Relaxed structures from a DFT study of the reaction SiH4(g) → SiH3* + H* (dissociative adsorption; SiH3 goes to the Ge atom and H to the Si atom) at the two atoms of one dimer (bare Si and bare Ge) on clean Si(001)-2×1

They can include metastable forms and reference structures, such as a clean host or a free molecule. Learned potentials proposed many of the starting structures, and made any amorphous part.

A slab (GeH36Si112), relaxed in r2SCAN+rVV10 with the first 64 atoms held:
149
Lattice="15.3748 0 0 0 15.3748 0 0 0 25" pbc="T T F"
H 1.922 0.789 6
H 5.766 0.789 6
H 9.609 0.789 6
H 13.453 0.789 6
H 1.922 3.055 6
H 5.766 3.055 6
H 9.609 3.055 6
H 13.453 3.055 6
H 1.922 4.633 6
H 5.766 4.633 6
H 9.609 4.633 6
H 13.453 4.633 6
H 1.922 6.899 6
H 5.766 6.899 6
H 9.609 6.899 6
H 13.453 6.899 6
H 1.922 8.476 6
H 5.766 8.476 6
H 9.609 8.476 6
H 13.453 8.476 6
H 1.922 10.742 6
H 5.766 10.742 6
H 9.609 10.742 6
H 13.453 10.742 6
H 1.922 12.32 6
H 5.766 12.32 6
H 9.609 12.32 6
H 13.453 12.32 6
H 1.922 14.586 6
H 5.766 14.586 6
H 9.609 14.586 6
H 13.453 14.586 6
Si 1.922 1.922 6.968
Si 5.766 1.922 6.968
Si 9.609 1.922 6.968
Si 13.453 1.922 6.968
Si 1.922 5.766 6.968
Si 5.766 5.766 6.968
Si 9.609 5.766 6.968
Si 13.453 5.766 6.968
Si 1.922 9.609 6.968
Si 5.766 9.609 6.968
Si 9.609 9.609 6.968
Si 13.453 9.609 6.968
Si 1.922 13.453 6.968
Si 5.766 13.453 6.968
Si 9.609 13.453 6.968
Si 13.453 13.453 6.968
Si 0 1.922 8.327
Si 3.844 1.922 8.327
Si 7.687 1.922 8.327
Si 11.531 1.922 8.327
Si 0 5.766 8.327
Si 3.844 5.766 8.327
Si 7.687 5.766 8.327
Si 11.531 5.766 8.327
Si 0 9.609 8.327
Si 3.844 9.609 8.327
Si 7.687 9.609 8.327
Si 11.531 9.609 8.327
Si 0 13.453 8.327
Si 3.844 13.453 8.327
Si 7.687 13.453 8.327
Si 11.531 13.453 8.327
Si 3.91 0 9.682
Si 7.673 0 9.686
Si 11.593 0 9.683
Si 15.357 0 9.686
Si 3.861 3.844 9.686
Si 7.628 3.845 9.686
Si 11.546 3.842 9.684
Si 15.311 3.843 9.681
Si 3.907 7.687 9.68
Si 7.67 7.687 9.683
Si 11.596 7.687 9.678
Si 15.355 7.687 9.684
Si 3.861 11.531 9.686
Si 7.629 11.53 9.686
Si 11.546 11.533 9.684
Si 15.311 11.532 9.681
Si 1.955 0 10.939
Si 9.64 -0.001 10.946
Si 1.89 3.845 10.942
Si 1.951 7.688 10.935
Si 9.641 7.688 10.931
Si 1.89 11.53 10.942
Si 9.583 3.849 10.951
Si 9.584 11.525 10.95
Si 5.796 0 11.142
Si 13.48 0 11.143
Si 5.738 3.845 11.143
Si 13.424 3.839 11.136
Si 5.791 7.688 11.138
Si 13.478 7.687 11.139
Si 5.739 11.53 11.143
Si 13.424 11.536 11.136
Si 1.923 1.922 12.268
Si 9.608 1.922 12.275
Si 1.917 5.771 12.267
Si 9.614 5.776 12.265
Si 1.918 9.605 12.267
Si 9.615 9.599 12.265
Si 1.923 13.453 12.267
Si 9.608 13.451 12.274
Si 5.768 1.923 12.55
Si 5.766 5.77 12.549
Si 13.437 5.758 12.538
Si 5.767 9.606 12.549
Si 13.438 9.617 12.538
Si 13.447 1.921 12.552
Si 5.768 13.452 12.551
Si 13.447 13.454 12.553
Si 3.74 1.817 13.802
Si 11.422 1.813 13.814
Si 0.104 2.024 13.801
Si 7.79 2.032 13.811
Si 0.088 5.651 13.79
Si 7.811 5.681 13.774
Si 3.733 5.876 13.801
Si 11.423 5.874 13.803
Si 3.734 9.501 13.801
Si 11.424 9.501 13.803
Si 0.089 9.722 13.789
Si 7.812 9.695 13.774
Si 0.104 13.348 13.801
Si 7.791 13.342 13.81
Si 3.74 13.561 13.803
Si 11.422 13.562 13.813
Si 0.998 -0.001 14.536
Si 8.669 0 14.546
Si 2.853 3.844 14.534
Si 10.537 3.849 14.516
Si 0.945 7.686 14.521
Si 2.853 11.533 14.534
Si 10.536 11.526 14.517
Si 8.587 7.688 14.719
Si 8.315 3.867 15.24
Si 8.315 11.507 15.243
Si 3.223 0.001 15.263
Si 10.892 0 15.266
Si 0.628 3.843 15.251
Si 3.167 7.689 15.251
Si 0.628 11.529 15.251
Ge 10.974 7.688 15.426
H 5.909 6.434 16.213
H 5.903 8.933 16.192
H 7.97 7.689 16.387
Si 6.444 7.69 16.765
H 6.483 7.702 18.244

A slab (GeH36Si112), relaxed in r2SCAN+rVV10 with the first 64 atoms held:
149
Lattice="15.3748 0 0 0 15.3748 0 0 0 25" pbc="T T F"
H 1.922 0.789 6
H 5.766 0.789 6
H 9.609 0.789 6
H 13.453 0.789 6
H 1.922 3.055 6
H 5.766 3.055 6
H 9.609 3.055 6
H 13.453 3.055 6
H 1.922 4.633 6
H 5.766 4.633 6
H 9.609 4.633 6
H 13.453 4.633 6
H 1.922 6.899 6
H 5.766 6.899 6
H 9.609 6.899 6
H 13.453 6.899 6
H 1.922 8.476 6
H 5.766 8.476 6
H 9.609 8.476 6
H 13.453 8.476 6
H 1.922 10.742 6
H 5.766 10.742 6
H 9.609 10.742 6
H 13.453 10.742 6
H 1.922 12.32 6
H 5.766 12.32 6
H 9.609 12.32 6
H 13.453 12.32 6
H 1.922 14.586 6
H 5.766 14.586 6
H 9.609 14.586 6
H 13.453 14.586 6
Si 1.922 1.922 6.968
Si 5.766 1.922 6.968
Si 9.609 1.922 6.968
Si 13.453 1.922 6.968
Si 1.922 5.766 6.968
Si 5.766 5.766 6.968
Si 9.609 5.766 6.968
Si 13.453 5.766 6.968
Si 1.922 9.609 6.968
Si 5.766 9.609 6.968
Si 9.609 9.609 6.968
Si 13.453 9.609 6.968
Si 1.922 13.453 6.968
Si 5.766 13.453 6.968
Si 9.609 13.453 6.968
Si 13.453 13.453 6.968
Si 0 1.922 8.327
Si 3.844 1.922 8.327
Si 7.687 1.922 8.327
Si 11.531 1.922 8.327
Si 0 5.766 8.327
Si 3.844 5.766 8.327
Si 7.687 5.766 8.327
Si 11.531 5.766 8.327
Si 0 9.609 8.327
Si 3.844 9.609 8.327
Si 7.687 9.609 8.327
Si 11.531 9.609 8.327
Si 0 13.453 8.327
Si 3.844 13.453 8.327
Si 7.687 13.453 8.327
Si 11.531 13.453 8.327
Si 3.909 0 9.683
Si 7.671 0 9.686
Si 11.593 0 9.683
Si 15.358 0 9.685
Si 3.862 3.844 9.687
Si 7.628 3.845 9.687
Si 11.545 3.842 9.683
Si 15.312 3.843 9.68
Si 3.907 7.687 9.68
Si 7.67 7.687 9.684
Si 11.595 7.687 9.678
Si 15.355 7.687 9.684
Si 3.862 11.531 9.687
Si 7.628 11.53 9.687
Si 11.545 11.533 9.683
Si 15.312 11.532 9.68
Si 1.954 0.001 10.94
Si 9.639 -0.001 10.944
Si 1.891 3.845 10.942
Si 1.951 7.688 10.936
Si 9.641 7.687 10.933
Si 1.89 11.53 10.942
Si 9.583 3.849 10.951
Si 9.583 11.525 10.951
Si 5.794 0 11.145
Si 13.48 0 11.14
Si 5.739 3.844 11.146
Si 13.423 3.84 11.132
Si 5.791 7.688 11.139
Si 13.478 7.688 11.138
Si 5.739 11.531 11.146
Si 13.424 11.535 11.132
Si 1.92 1.923 12.269
Si 9.609 1.921 12.274
Si 1.916 5.77 12.268
Si 9.616 5.775 12.267
Si 1.916 9.606 12.268
Si 9.615 9.598 12.267
Si 1.92 13.453 12.269
Si 9.609 13.452 12.273
Si 13.447 1.923 12.546
Si 13.439 5.758 12.535
Si 13.438 9.617 12.535
Si 13.447 13.452 12.547
Si 5.766 1.921 12.556
Si 5.766 5.769 12.552
Si 5.766 9.606 12.552
Si 5.766 13.454 12.557
Si 3.734 1.815 13.807
Si 11.426 1.814 13.808
Si 0.099 2.03 13.799
Si 7.794 2.027 13.812
Si 0.086 5.65 13.789
Si 7.814 5.681 13.775
Si 3.731 5.875 13.803
Si 11.428 5.873 13.803
Si 3.732 9.502 13.802
Si 11.427 9.503 13.802
Si 0.086 9.722 13.789
Si 7.813 9.693 13.776
Si 0.099 13.345 13.799
Si 7.794 13.345 13.813
Si 3.734 13.563 13.807
Si 11.425 13.562 13.808
Si 0.977 0 14.537
Si 8.688 -0.001 14.547
Si 2.844 3.845 14.534
Si 10.541 3.849 14.516
Si 0.939 7.686 14.522
Si 2.845 11.533 14.534
Si 10.541 11.527 14.516
Si 8.592 7.687 14.723
Si 8.32 3.865 15.237
Si 3.161 7.689 15.25
Si 8.319 11.508 15.24
Si 3.2 0.002 15.263
Si 10.913 0.001 15.266
Si 0.618 3.846 15.258
Si 0.62 11.528 15.256
Ge 10.984 7.689 15.425
H 5.904 6.445 16.181
H 5.909 8.944 16.206
H 7.969 7.687 16.388
Si 6.441 7.688 16.759
H 6.471 7.673 18.238

A slab (GeH36Si112), relaxed in r2SCAN+rVV10 with the first 64 atoms held:
149
Lattice="15.3748 0 0 0 15.3748 0 0 0 25" pbc="T T F"
H 1.922 0.789 6
H 5.766 0.789 6
H 9.609 0.789 6
H 13.453 0.789 6
H 1.922 3.055 6
H 5.766 3.055 6
H 9.609 3.055 6
H 13.453 3.055 6
H 1.922 4.633 6
H 5.766 4.633 6
H 9.609 4.633 6
H 13.453 4.633 6
H 1.922 6.899 6
H 5.766 6.899 6
H 9.609 6.899 6
H 13.453 6.899 6
H 1.922 8.476 6
H 5.766 8.476 6
H 9.609 8.476 6
H 13.453 8.476 6
H 1.922 10.742 6
H 5.766 10.742 6
H 9.609 10.742 6
H 13.453 10.742 6
H 1.922 12.32 6
H 5.766 12.32 6
H 9.609 12.32 6
H 13.453 12.32 6
H 1.922 14.586 6
H 5.766 14.586 6
H 9.609 14.586 6
H 13.453 14.586 6
Si 1.922 1.922 6.968
Si 5.766 1.922 6.968
Si 9.609 1.922 6.968
Si 13.453 1.922 6.968
Si 1.922 5.766 6.968
Si 5.766 5.766 6.968
Si 9.609 5.766 6.968
Si 13.453 5.766 6.968
Si 1.922 9.609 6.968
Si 5.766 9.609 6.968
Si 9.609 9.609 6.968
Si 13.453 9.609 6.968
Si 1.922 13.453 6.968
Si 5.766 13.453 6.968
Si 9.609 13.453 6.968
Si 13.453 13.453 6.968
Si 0 1.922 8.327
Si 3.844 1.922 8.327
Si 7.687 1.922 8.327
Si 11.531 1.922 8.327
Si 0 5.766 8.327
Si 3.844 5.766 8.327
Si 7.687 5.766 8.327
Si 11.531 5.766 8.327
Si 0 9.609 8.327
Si 3.844 9.609 8.327
Si 7.687 9.609 8.327
Si 11.531 9.609 8.327
Si 0 13.453 8.327
Si 3.844 13.453 8.327
Si 7.687 13.453 8.327
Si 11.531 13.453 8.327
Si 3.908 0 9.682
Si 7.672 0 9.686
Si 11.594 0 9.682
Si 15.358 0 9.685
Si 3.86 3.843 9.685
Si 7.628 3.845 9.686
Si 11.546 3.843 9.686
Si 15.31 3.843 9.68
Si 3.907 7.687 9.68
Si 7.67 7.687 9.684
Si 11.596 7.687 9.68
Si 15.356 7.687 9.685
Si 3.86 11.532 9.684
Si 7.628 11.53 9.686
Si 11.547 11.531 9.685
Si 15.31 11.532 9.68
Si 1.953 0 10.941
Si 9.64 0 10.943
Si 1.889 3.843 10.939
Si 1.953 7.688 10.938
Si 9.64 7.688 10.936
Si 1.89 11.531 10.938
Si 9.582 3.849 10.95
Si 9.582 11.525 10.95
Si 5.794 0 11.143
Si 13.481 0 11.141
Si 5.737 3.841 11.141
Si 13.425 3.844 11.138
Si 5.791 7.688 11.138
Si 13.48 7.688 11.142
Si 5.737 11.534 11.141
Si 13.425 11.531 11.137
Si 1.919 1.922 12.268
Si 9.609 1.921 12.272
Si 1.92 5.766 12.265
Si 9.611 5.774 12.269
Si 1.919 9.61 12.266
Si 9.612 9.601 12.27
Si 1.919 13.452 12.267
Si 9.61 13.453 12.272
Si 13.449 1.923 12.547
Si 5.763 5.765 12.545
Si 13.445 5.763 12.547
Si 5.763 9.611 12.544
Si 13.446 9.612 12.545
Si 13.45 13.452 12.548
Si 5.764 1.921 12.553
Si 5.765 13.455 12.554
Si 3.734 1.816 13.805
Si 11.426 1.814 13.808
Si 0.101 2.031 13.801
Si 7.792 2.026 13.809
Si 0.101 5.658 13.798
Si 7.801 5.669 13.775
Si 3.736 5.873 13.799
Si 11.423 5.872 13.807
Si 3.736 9.504 13.799
Si 11.425 9.505 13.806
Si 0.102 9.717 13.799
Si 7.801 9.708 13.775
Si 0.102 13.34 13.801
Si 7.793 13.349 13.808
Si 3.733 13.561 13.805
Si 11.427 13.563 13.807
Si 0.976 -0.001 14.535
Si 8.688 0.001 14.544
Si 2.848 3.846 14.534
Si 10.538 3.846 14.518
Si 0.985 7.687 14.535
Si 2.845 11.532 14.534
Si 10.54 11.531 14.517
Si 8.568 7.689 14.692
Si 8.315 3.858 15.242
Si 8.318 11.517 15.241
Si 3.198 0.001 15.259
Si 10.913 0.001 15.267
Si 0.624 3.845 15.26
Si 3.213 7.689 15.258
Si 0.621 11.528 15.267
Ge 10.95 7.69 15.412
H 7.601 7.708 16.196
Si 8.051 7.617 17.68
H 8.845 6.386 17.828
H 8.794 8.855 17.975
H 6.746 7.549 18.375
